Relaxed point defects in NdBa2Cu3O6 (P4/mmm)

Each is one defect in a periodic cell, named by the atoms that it adds and removes. Nearby atoms may have rearranged, and its site needn't be the most stable one. Unless it was free, the lattice is the bulk crystal's, which may come from another functional.

One interstitial O atom (Ba4Cu6Nd2O13), relaxed in r2SCAN with the lattice free:
25
Lattice="-3.9333 3.8722 0 0 -7.7445 0 0.0001 -19.3611 11.8525" pbc="T T T"
Cu -3.835 -3.874 0.045
O -1.959 -3.874 0.045
Cu -0.083 -3.874 0.045
O -0.159 -7.747 1.833
O -3.759 -0.002 1.833
Ba -1.959 -5.755 2.281
Ba -1.959 -1.994 2.281
Cu -3.913 -7.747 4.255
Cu -0.005 -7.747 4.255
O -1.959 -11.619 4.41
O -3.926 -9.683 4.443
O -3.926 -5.81 4.443
O -1.959 -7.747 4.459
Nd -1.959 -13.555 5.971
Nd -1.959 -9.683 5.971
O -1.959 -15.491 7.533
O -3.926 -13.555 7.499
O -1.959 -11.619 7.484
O -3.926 -9.683 7.499
Cu -0.004 -19.363 7.688
Cu -3.913 -11.619 7.688
Ba -1.959 -21.355 9.661
Ba -1.959 -17.371 9.661
O -3.759 -19.363 10.109
O -0.159 -19.363 10.109
